Relaxed structures: Mg3PAs

In Mg3PAs, one Mg atom in 18 (site 2 of 3) was replaced by Al or Ag. All runs used one cell of 30 atoms, in which the atoms and the lattice relaxed.

Mg3PAs (Pm), relaxed in PBEsol (VASP):
{"group": "Pm", "cell": {"a": 4.229, "b": 4.334, "c": 6.202, "beta": 90.05}, "sites": [["As", "1a", 0.4996, 0, 0.8834], ["Mg", "1a", 0.9999, 0, 0.1419], ["Mg", "1b", 0.4999, 0.5, 0.127], ["Mg", "1b", 0.5005, 0.5, 0.6231], ["P", "1b", 0.0002, 0.5, 0.3685]]}

Al substituting for Mg (site 2 of 3) in Mg3PAs (Pm), 1 in 18, relaxed in PBEsol (VASP):
30
Lattice="-6.1975 4.2246 4.3369 -6.1975 4.2246 -4.3369 -6.152 -8.3827 4.3369" pbc="T T T"
P -8.433 4.233 -2.309
Mg -6.98 2.099 -2.156
Mg -3.857 2.151 -2.109
As -11.653 -2.163 0
Mg -7.111 0.011 0
Al -0.851 0.001 0
As -5.486 2.116 0
As -11.601 2.187 0
Mg -7.069 4.231 0
As -11.689 6.445 0
Mg -3.849 -2.121 2.125
Mg -3.857 2.151 2.109
P -8.436 -4.172 2.183
Mg -10.021 -2.109 2.21
Mg -6.944 -2.062 2.181
Mg -13.133 -2.028 2.183
P -8.489 0.015 2.17
P -14.634 0.053 2.153
Mg -10.047 2.104 2.211
Mg -6.98 2.099 2.156
Mg -13.142 2.163 2.156
P -14.686 4.239 2.167
P -8.433 4.233 2.309
Mg -7.026 -4.175 4.337
As -11.638 -2.041 4.337
Mg -7.108 0.032 4.337
Mg -13.269 0.064 4.337
As -11.662 2.163 4.337
Mg -10.021 -2.109 6.464
Mg -13.133 -2.028 6.49

Ag substituting for Mg (site 2 of 3) in Mg3PAs (Pm), 1 in 18, relaxed in PBEsol (VASP):
30
Lattice="-6.2782 4.1228 4.3436 -6.2782 4.1228 -4.3436 -6.2811 -8.2498 4.3436" pbc="T T T"
Mg -7.063 2.193 -2.269
P -8.723 4.135 -2.238
Mg -3.922 2.11 -2.094
As -11.66 -2.07 0
Ag -0.929 0.009 0
Mg -7.205 0.062 0
As -11.761 2.058 0
As -5.646 2.205 0
Mg -7.546 4.136 0
As -11.693 6.195 0
Mg -13.317 -2.196 2.075
Mg -3.903 -2.095 2.132
P -14.809 -0.032 2.139
Mg -3.922 2.11 2.094
P -14.822 4.135 2.144
P -8.531 -4.155 2.205
Mg -10.151 -2.079 2.245
Mg -7.043 -2.069 2.171
P -8.544 0.012 2.199
Mg -10.182 2.028 2.212
Mg -13.321 2.054 2.172
P -8.723 4.135 2.238
Mg -7.063 2.193 2.269
Mg -7.127 -4.155 4.344
As -11.881 -2.195 4.344
Mg -13.491 -0.08 4.344
Mg -7.139 0.024 4.344
As -11.838 2.044 4.344
Mg -10.151 -2.079 6.442
Mg -13.317 -2.196 6.612
